Relaxed surfaces of ScTi3C4 (R-3m)

Miller indices refer to the conventional cell with roughly a = 3.1 Å, c = 30.4 Å. A slab's termination, or an adsorbate's site, needn't be the most stable one. Unless it was free, the lattice is the bulk crystal's, which may come from another functional.

A (01-18) slab (20 C, 5 Sc and 15 Ti atoms), relaxed in r2SCAN:
40
Lattice="3.1094 0 0 0 12.5034 0 0 0 23.8944" pbc="T T F"
C 0 3.041 7.399
Sc 1.555 4.815 7.435
C 0 6.537 7.544
C 0 12.495 7.538
Ti 1.555 1.582 7.582
C 0 9.517 7.592
Ti 1.555 7.961 7.67
Ti 1.555 11.004 7.671
C 1.555 1.539 9.646
Sc 0 3.24 9.702
C 1.555 4.919 9.748
Ti 0 6.379 9.737
Ti 0 0.06 9.773
C 1.555 7.952 9.758
Ti 0 9.48 9.804
C 1.555 10.993 9.752
Sc 1.555 1.678 11.947
Ti 1.555 4.837 11.923
C 0 6.41 11.943
Ti 1.555 7.929 11.947
C 0 12.489 11.891
C 0 3.369 12.004
C 0 9.449 11.952
Ti 1.555 11.021 11.971
Ti 0 3.296 14.121
C 1.555 4.865 14.142
Ti 0 6.378 14.09
C 1.555 7.907 14.136
C 1.555 10.939 14.146
Sc 0 0.115 14.193
C 1.555 1.816 14.248
Ti 0 9.479 14.157
Ti 1.555 4.854 16.224
Ti 1.555 7.898 16.225
Ti 1.555 1.773 16.312
C 0 6.341 16.303
C 0 3.363 16.356
C 0 9.322 16.35
C 0 0.314 16.495
Sc 1.555 11.043 16.459

A (01-15) slab (40 C, 10 Sc and 30 Ti atoms), relaxed in r2SCAN with the first 30 atoms held:
80
Lattice="3.1094 0 0 0 22.3528 0 0 0 27.2309" pbc="T T F"
Ti 0 1.803 11.396
Ti 1.555 12.98 11.396
C 1.555 0.318 11.725
C 0 11.494 11.725
Ti 1.555 9.96 12.032
Ti 0 21.136 12.032
C 0 8.524 12.382
C 1.555 19.7 12.382
Sc 1.555 6.851 12.629
Sc 0 18.027 12.629
C 0 5.178 12.875
C 1.555 16.354 12.875
Ti 1.555 3.742 13.226
Ti 0 14.919 13.226
C 0 2.208 13.533
C 1.555 13.384 13.533
Ti 1.555 0.722 13.862
Ti 0 11.898 13.862
C 1.555 10.413 14.191
C 0 21.589 14.191
Ti 0 8.878 14.498
Ti 1.555 20.055 14.498
C 1.555 7.443 14.849
C 0 18.619 14.849
Sc 0 5.77 15.095
Sc 1.555 16.946 15.095
C 1.555 4.097 15.342
C 0 15.273 15.342
Ti 0 2.661 15.692
Ti 1.555 13.837 15.692
Sc 1.555 8.424 7.388
Sc 0 19.917 7.616
C 0 6.917 7.714
C 1.555 18.504 7.845
Ti 1.555 5.649 8.353
Ti 0 17.036 8.402
C 0 4.169 8.62
C 0 9.593 8.565
C 1.555 15.551 8.618
Ti 1.555 2.799 9.041
Ti 0 14.158 9.037
C 1.555 12.643 9.23
C 0 1.341 9.257
C 1.555 9.52 9.454
Ti 0 11.321 9.58
C 0 20.811 9.696
Ti 1.555 22.25 9.673
Sc 0 7.795 10.076
Sc 1.555 19.122 10.141
C 1.555 6.205 10.362
C 0 17.469 10.388
Ti 0 4.777 10.803
Ti 1.555 16.02 10.81
C 1.555 3.255 11.075
C 0 14.473 11.07
C 1.555 1.141 15.994
C 0 12.309 15.98
Ti 1.555 10.833 16.259
Ti 0 21.987 16.267
C 0 9.329 16.64
C 1.555 20.517 16.617
Ti 1.555 7.828 16.884
Ti 0 18.956 16.913
C 1.555 17.524 17.332
C 0 6.313 17.488
Sc 1.555 4.572 17.576
Sc 0 15.825 17.742
C 1.555 14.101 17.831
C 0 2.956 17.87
Ti 1.555 1.543 18.039
Ti 0 12.743 18.023
C 0 0.064 18.437
C 1.555 11.229 18.432
Ti 0 9.87 18.628
Ti 1.555 20.971 18.64
C 0 19.58 19.066
C 1.555 8.315 19.153
Ti 0 7.071 19.277
Ti 1.555 18.085 19.362
C 0 16.962 19.814

A (0 1 -1 11) slab (48 C, 12 Sc and 36 Ti atoms), relaxed in r2SCAN:
96
Lattice="6.2188 0 0 1.5547 14.2218 0 0 0 26.5285" pbc="T T F"
Sc 6.217 0.457 7.37
C 1.477 1.911 7.786
C 4.742 1.914 7.782
Ti 3.109 3.15 8.09
Ti 6.22 3.272 8.131
C 1.562 4.749 8.268
C 4.659 4.747 8.277
Ti 3.109 6.158 8.572
Ti 6.221 6.181 8.585
C 1.556 7.64 8.665
C 4.664 7.644 8.663
Ti 3.113 9.185 8.947
Ti 6.216 9.189 8.948
C 1.554 10.641 8.976
C 4.663 10.625 8.974
Sc 3.122 12.348 9.321
Sc 6.206 12.347 9.322
C 1.553 14 9.447
C 4.665 13.973 9.689
Ti 1.572 1.265 9.849
Ti 4.646 1.264 9.847
C 3.109 2.784 10.136
C 6.22 2.817 10.183
Ti 4.662 4.32 10.449
Ti 1.557 4.321 10.454
C 3.11 5.807 10.628
C 6.22 5.813 10.633
Ti 1.555 7.36 10.884
Ti 4.664 7.358 10.887
C 3.109 8.833 10.983
C 6.219 8.835 10.983
Sc 1.555 10.493 11.296
Sc 4.664 10.496 11.296
C 3.097 12.16 11.591
C 6.23 12.156 11.591
Ti 1.556 13.599 11.804
Ti 4.663 13.622 11.79
C 1.552 0.929 12.04
C 4.667 0.931 12.047
Ti 3.108 2.429 12.311
Ti 6.22 2.418 12.29
C 1.559 3.935 12.56
C 4.661 3.934 12.551
Ti 3.111 5.485 12.807
Ti 6.218 5.488 12.808
C 4.665 6.949 12.958
C 1.555 6.951 12.959
Sc 3.11 8.613 13.264
Sc 6.218 8.613 13.264
C 1.554 10.276 13.57
C 4.663 10.278 13.571
Ti 3.11 11.738 13.721
Ti 6.218 11.742 13.721
C 1.55 13.292 13.969
C 4.667 13.292 13.978
Ti 1.554 0.586 14.239
Ti 4.665 0.576 14.217
C 3.106 2.073 14.481
C 6.222 2.076 14.488
Ti 1.553 3.627 14.725
Ti 4.666 3.604 14.739
C 3.099 5.07 14.938
C 6.231 5.066 14.937
Sc 1.555 6.733 15.232
Sc 4.664 6.731 15.232
C 3.109 8.392 15.546
C 6.219 8.393 15.546
Ti 1.554 9.866 15.644
Ti 4.664 9.868 15.641
C 3.109 11.413 15.895
C 6.219 11.419 15.901
Ti 1.552 12.906 16.074
Ti 4.667 12.906 16.08
C 1.554 0.187 16.345
C 4.665 0.22 16.392
Ti 3.128 1.741 16.681
Ti 6.202 1.74 16.68
C 4.663 3.254 16.839
C 1.557 3.227 17.082
Sc 3.122 4.879 17.207
Sc 6.206 4.879 17.207
C 1.556 6.585 17.552
C 4.665 6.601 17.554
Ti 3.112 8.037 17.58
Ti 6.215 8.041 17.581
C 1.554 9.586 17.863
C 4.664 9.582 17.865
Ti 3.108 11.045 17.944
Ti 6.219 11.068 17.956
C 1.548 12.477 18.26
C 4.669 12.479 18.251
Ti 3.108 13.954 18.398
Ti 6.22 14.076 18.438
C 3.031 1.09 18.747
C 6.297 1.094 18.742
Sc 1.557 2.548 19.158
